Relaxed surfaces of HfCuAl (Amm2)

Miller indices refer to the conventional cell with roughly a = 8.3 Å, b = 5.2 Å, c = 8.9 Å. A slab's termination, or an adsorbate's site, needn't be the most stable one. Unless it was free, the lattice is the bulk crystal's, which may come from another functional.

A (110) slab (32 Al, 32 Cu and 32 Hf atoms, net moment 4.9 μB), relaxed in RPBE:
96
Lattice="9.9156 0 0 0 17.9214 0 0 0 23.9421" pbc="T T F"
Cu 1.336 8.988 7.803
Cu 6.315 10.504 7.887
Al 5.761 8.154 8.419
Al 5.614 3.677 8.541
Hf 2.586 4.411 8.492
Al 5.566 12.795 8.476
Hf 2.57 13.472 8.478
Al 5.741 17.291 8.537
Hf 7.833 5.906 8.577
Cu 0.666 6.733 8.642
Al 3.136 7.436 8.569
Cu 0.749 11.231 8.622
Al 8.189 11.985 8.637
Hf 7.795 14.961 8.62
Al 3.079 16.522 8.639
Cu 0.748 2.138 8.697
Al 8.201 2.95 8.741
Cu 0.652 15.801 8.731
Hf 8.52 8.957 8.811
Hf 3.596 10.488 8.9
Hf 3.596 1.531 9.002
Hf 8.516 17.893 8.953
Cu 5.003 5.962 9.63
Cu 0.024 4.514 9.728
Cu 0.004 13.499 9.706
Cu 4.968 14.983 9.66
Hf 1.259 0.007 10.543
Hf 1.235 8.98 10.471
Hf 6.32 1.478 10.644
Hf 6.338 10.431 10.622
Al 4.291 3.823 10.802
Cu 9.253 6.711 10.785
Al 4.25 8.276 10.838
Al 1.709 11.932 10.828
Al 4.279 12.801 10.759
Cu 9.233 15.66 10.846
Al 1.71 2.947 10.875
Al 6.817 7.45 10.87
Cu 9.185 11.193 10.861
Al 6.788 16.415 10.946
Al 4.242 17.248 10.918
Cu 9.182 2.242 10.969
Hf 2.221 5.977 11.026
Hf 2.218 14.953 11.074
Hf 7.172 4.494 11.184
Hf 7.155 13.46 11.176
Cu 8.515 9.012 11.932
Cu 3.552 10.47 11.919
Cu 8.5 0.051 12.011
Cu 3.548 1.509 12.023
Hf 9.86 4.499 12.766
Hf 9.844 13.455 12.758
Hf 4.882 5.992 12.868
Hf 4.879 14.938 12.916
Al 0.312 7.454 12.996
Al 2.858 8.287 13.024
Cu 7.834 11.202 12.973
Cu 7.831 2.233 13.082
Al 5.391 2.971 13.114
Cu 7.783 6.699 13.096
Al 5.39 11.907 13.067
Al 2.809 12.783 13.14
Al 0.283 16.41 13.072
Al 2.85 17.236 13.104
Al 2.821 3.841 13.183
Cu 7.763 15.671 13.157
Hf 0.762 1.471 13.32
Hf 0.78 10.439 13.299
Hf 5.841 8.968 13.399
Hf 5.865 0.019 13.472
Cu 7.097 4.538 14.236
Cu 7.077 13.474 14.214
Cu 2.133 6.022 14.282
Cu 2.097 14.923 14.312
Hf 3.504 10.492 14.94
Hf 3.504 1.527 15.042
Hf 8.5 8.932 14.989
Hf 8.496 17.917 15.131
Cu 6.448 6.841 15.211
Cu 6.352 11.099 15.245
Al 8.815 11.911 15.201
Cu 6.351 2.271 15.32
Al 8.826 3.024 15.305
Hf 9.221 6 15.322
Al 4.021 7.561 15.303
Cu 6.434 15.694 15.3
Al 1.359 8.33 15.406
Al 1.486 12.638 15.401
Hf 4.514 13.372 15.45
Hf 9.183 14.867 15.365
Al 3.964 16.396 15.373
Al 1.534 3.834 15.466
Hf 4.53 4.511 15.464
Al 1.339 17.115 15.523
Cu 5.764 0.027 16.139
Cu 0.785 1.544 16.056

A (110) slab with S added as an adsorbate (32 Al, 32 Cu, 32 Hf and 1 S atoms, net moment 4.8 μB), relaxed in RPBE with the first 50 atoms held:
97
Lattice="9.9156 0 0 0 17.9214 0 0 0 23.9421" pbc="T T F"
Cu 1.336 8.989 6.551
Cu 6.317 10.503 6.636
Hf 2.586 4.412 7.242
Al 5.761 8.153 7.169
Al 5.567 12.792 7.226
Hf 2.57 13.474 7.23
Al 5.613 3.677 7.291
Hf 7.831 5.907 7.325
Al 3.134 7.436 7.319
Al 5.743 17.292 7.288
Cu 0.745 2.139 7.448
Cu 0.663 6.734 7.392
Cu 0.748 11.231 7.373
Al 8.19 11.985 7.387
Hf 7.795 14.961 7.371
Al 3.08 16.52 7.389
Al 8.199 2.95 7.491
Cu 0.653 15.801 7.481
Hf 8.521 8.958 7.563
Hf 3.596 10.488 7.65
Hf 8.519 17.892 7.706
Hf 3.594 1.53 7.753
Cu 5.003 5.962 8.378
Cu 4.97 14.983 8.409
Cu 0.021 4.514 8.478
Cu 0.003 13.498 8.457
Hf 1.235 8.979 9.22
Hf 1.26 0.007 9.294
Hf 6.319 1.479 9.394
Hf 6.337 10.432 9.372
Cu 9.251 6.71 9.535
Al 4.28 12.802 9.509
Al 1.709 2.947 9.625
Al 4.291 3.823 9.552
Al 6.816 7.449 9.62
Al 4.249 8.276 9.587
Cu 9.185 11.194 9.612
Al 1.71 11.932 9.578
Cu 9.234 15.66 9.597
Cu 9.182 2.241 9.719
Al 6.789 16.415 9.697
Al 4.243 17.248 9.669
Hf 2.22 5.977 9.775
Hf 2.219 14.952 9.826
Hf 7.172 4.494 9.933
Hf 7.156 13.46 9.926
Cu 8.515 9.012 10.681
Cu 3.554 10.47 10.669
Cu 8.501 0.051 10.761
Cu 3.547 1.509 10.773
Hf 9.84 4.495 11.489
Hf 9.847 13.456 11.508
Hf 4.91 6 11.66
Cu 7.832 11.198 11.724
Hf 4.878 14.937 11.658
Cu 7.822 2.215 11.829
Al 0.292 7.442 11.775
Al 2.849 8.282 11.762
Al 5.392 11.918 11.809
Al 0.282 16.412 11.822
Al 5.39 2.975 11.868
Al 2.819 3.854 11.931
Cu 7.777 6.726 11.898
Al 2.809 12.79 11.885
Cu 7.764 15.675 11.908
Al 2.85 17.235 11.852
Hf 0.77 10.446 12.039
Hf 0.773 1.474 12.068
Hf 5.835 8.975 12.121
Hf 5.859 0.007 12.218
Cu 7.12 4.531 12.971
Cu 7.08 13.479 12.96
Cu 2.124 6.026 13.055
Cu 2.095 14.924 13.063
Hf 3.514 10.502 13.675
Hf 3.505 1.526 13.785
Hf 8.493 0.013 13.873
Hf 8.442 8.954 13.88
Al 8.822 11.921 13.946
Al 8.833 3.019 14.034
Cu 6.362 6.767 14.019
Cu 6.349 11.105 13.978
Cu 6.432 15.689 14.048
Cu 6.345 2.256 14.063
Al 4.003 7.584 14.05
Al 1.378 8.392 14.101
Al 1.493 12.64 14.148
Hf 9.18 14.872 14.115
Al 3.961 16.395 14.12
Al 1.535 3.823 14.215
Hf 4.521 4.485 14.232
Hf 9.249 5.971 14.192
Hf 4.516 13.379 14.199
Al 1.334 17.113 14.269
Cu 0.787 1.535 14.81
Cu 5.764 0.02 14.886
S 7.915 7.379 15.737

A (110) slab with S added as an adsorbate (32 Al, 32 Cu, 32 Hf and 1 S atoms, net moment 5.5 μB), relaxed in RPBE with the first 50 atoms held:
97
Lattice="9.9156 0 0 0 17.9214 0 0 0 23.9421" pbc="T T F"
Cu 1.336 8.989 6.551
Cu 6.317 10.503 6.636
Hf 2.586 4.412 7.242
Al 5.761 8.153 7.169
Al 5.567 12.792 7.226
Hf 2.57 13.474 7.23
Al 5.613 3.677 7.291
Hf 7.831 5.907 7.325
Al 3.134 7.436 7.319
Al 5.743 17.292 7.288
Cu 0.745 2.139 7.448
Cu 0.663 6.734 7.392
Cu 0.748 11.231 7.373
Al 8.19 11.985 7.387
Hf 7.795 14.961 7.371
Al 3.08 16.52 7.389
Al 8.199 2.95 7.491
Cu 0.653 15.801 7.481
Hf 8.521 8.958 7.563
Hf 3.596 10.488 7.65
Hf 8.519 17.892 7.706
Hf 3.594 1.53 7.753
Cu 5.003 5.962 8.378
Cu 4.97 14.983 8.409
Cu 0.021 4.514 8.478
Cu 0.003 13.498 8.457
Hf 1.235 8.979 9.22
Hf 1.26 0.007 9.294
Hf 6.319 1.479 9.394
Hf 6.337 10.432 9.372
Cu 9.251 6.71 9.535
Al 4.28 12.802 9.509
Al 1.709 2.947 9.625
Al 4.291 3.823 9.552
Al 6.816 7.449 9.62
Al 4.249 8.276 9.587
Cu 9.185 11.194 9.612
Al 1.71 11.932 9.578
Cu 9.234 15.66 9.597
Cu 9.182 2.241 9.719
Al 6.789 16.415 9.697
Al 4.243 17.248 9.669
Hf 2.22 5.977 9.775
Hf 2.219 14.952 9.826
Hf 7.172 4.494 9.933
Hf 7.156 13.46 9.926
Cu 8.515 9.012 10.681
Cu 3.554 10.47 10.669
Cu 8.501 0.051 10.761
Cu 3.547 1.509 10.773
Hf 9.862 4.502 11.508
Hf 9.831 13.449 11.497
Hf 4.881 5.989 11.614
Al 0.312 7.454 11.745
Cu 7.827 11.189 11.724
Hf 4.891 14.943 11.693
Cu 7.829 2.238 11.826
Cu 7.783 6.701 11.846
Al 2.858 8.285 11.771
Al 5.388 11.906 11.82
Al 0.263 16.399 11.849
Al 2.846 17.237 11.847
Al 5.392 2.976 11.863
Al 2.824 3.841 11.932
Al 2.804 12.785 11.888
Cu 7.753 15.695 11.947
Hf 0.784 10.44 12.042
Hf 0.761 1.48 12.07
Hf 5.838 8.958 12.143
Hf 5.875 0.035 12.197
Cu 7.102 13.465 12.938
Cu 7.094 4.542 12.987
Cu 2.135 6.022 13.029
Cu 2.08 14.916 13.076
Hf 8.499 8.943 13.731
Hf 3.5 10.485 13.685
Hf 3.52 1.521 13.788
Al 8.816 11.913 13.943
Hf 8.482 0.013 13.988
Al 8.835 3.043 14.04
Cu 6.449 6.845 13.962
Cu 6.341 11.075 13.994
Cu 6.364 2.24 14.057
Hf 9.221 6.006 14.07
Al 4.018 7.558 14.053
Cu 6.318 15.598 14.061
Al 3.94 16.397 14.115
Al 1.543 3.843 14.219
Hf 4.539 4.514 14.214
Al 1.356 8.333 14.15
Al 1.479 12.628 14.152
Hf 4.494 13.34 14.204
Hf 9.175 14.864 14.232
Al 1.366 17.158 14.218
Cu 0.793 1.565 14.789
Cu 5.698 0.029 14.937
S 7.8 16.32 15.78

A (110) slab with S added as an adsorbate (32 Al, 32 Cu, 32 Hf and 1 S atoms, net moment 5 μB), relaxed in RPBE with the first 50 atoms held:
97
Lattice="9.9156 0 0 0 17.9214 0 0 0 23.9421" pbc="T T F"
Cu 1.336 8.989 6.551
Cu 6.317 10.503 6.636
Hf 2.586 4.412 7.242
Al 5.761 8.153 7.169
Al 5.567 12.792 7.226
Hf 2.57 13.474 7.23
Al 5.613 3.677 7.291
Hf 7.831 5.907 7.325
Al 3.134 7.436 7.319
Al 5.743 17.292 7.288
Cu 0.745 2.139 7.448
Cu 0.663 6.734 7.392
Cu 0.748 11.231 7.373
Al 8.19 11.985 7.387
Hf 7.795 14.961 7.371
Al 3.08 16.52 7.389
Al 8.199 2.95 7.491
Cu 0.653 15.801 7.481
Hf 8.521 8.958 7.563
Hf 3.596 10.488 7.65
Hf 8.519 17.892 7.706
Hf 3.594 1.53 7.753
Cu 5.003 5.962 8.378
Cu 4.97 14.983 8.409
Cu 0.021 4.514 8.478
Cu 0.003 13.498 8.457
Hf 1.235 8.979 9.22
Hf 1.26 0.007 9.294
Hf 6.319 1.479 9.394
Hf 6.337 10.432 9.372
Cu 9.251 6.71 9.535
Al 4.28 12.802 9.509
Al 1.709 2.947 9.625
Al 4.291 3.823 9.552
Al 6.816 7.449 9.62
Al 4.249 8.276 9.587
Cu 9.185 11.194 9.612
Al 1.71 11.932 9.578
Cu 9.234 15.66 9.597
Cu 9.182 2.241 9.719
Al 6.789 16.415 9.697
Al 4.243 17.248 9.669
Hf 2.22 5.977 9.775
Hf 2.219 14.952 9.826
Hf 7.172 4.494 9.933
Hf 7.156 13.46 9.926
Cu 8.515 9.012 10.681
Cu 3.554 10.47 10.669
Cu 8.501 0.051 10.761
Cu 3.547 1.509 10.773
Hf 9.839 4.484 11.472
Hf 9.846 13.462 11.5
Hf 4.867 5.977 11.606
Cu 7.841 11.19 11.73
Hf 4.879 14.943 11.661
Cu 7.827 2.224 11.833
Al 0.295 7.464 11.792
Al 2.864 8.277 11.753
Al 5.398 11.912 11.813
Al 0.284 16.415 11.822
Al 5.39 2.976 11.865
Al 2.809 3.853 11.929
Cu 7.787 6.702 11.865
Al 2.813 12.791 11.886
Cu 7.763 15.681 11.906
Al 2.85 17.238 11.853
Hf 0.771 1.471 12.07
Hf 5.84 8.936 12.142
Hf 0.805 10.445 12.059
Hf 5.858 0.02 12.222
Cu 7.114 4.535 12.994
Cu 2.103 6.036 13.049
Cu 7.075 13.486 12.954
Cu 2.091 14.923 13.068
Hf 3.545 10.503 13.674
Hf 3.502 1.533 13.792
Hf 8.495 9.049 13.814
Hf 8.495 0.012 13.881
Cu 6.373 6.796 13.899
Al 8.818 11.964 13.944
Al 8.83 3.025 14.047
Cu 6.359 11.101 13.98
Cu 6.434 15.699 14.045
Cu 6.339 2.261 14.067
Hf 9.279 5.979 14.136
Al 3.996 7.565 14.061
Al 1.429 8.437 14.149
Hf 9.182 14.883 14.115
Al 3.962 16.399 14.123
Al 1.525 3.833 14.209
Hf 4.521 4.503 14.212
Al 1.501 12.625 14.151
Hf 4.513 13.387 14.202
Al 1.337 17.121 14.27
Cu 0.788 1.545 14.812
Cu 5.764 0.024 14.892
S 9.567 7.89 15.757
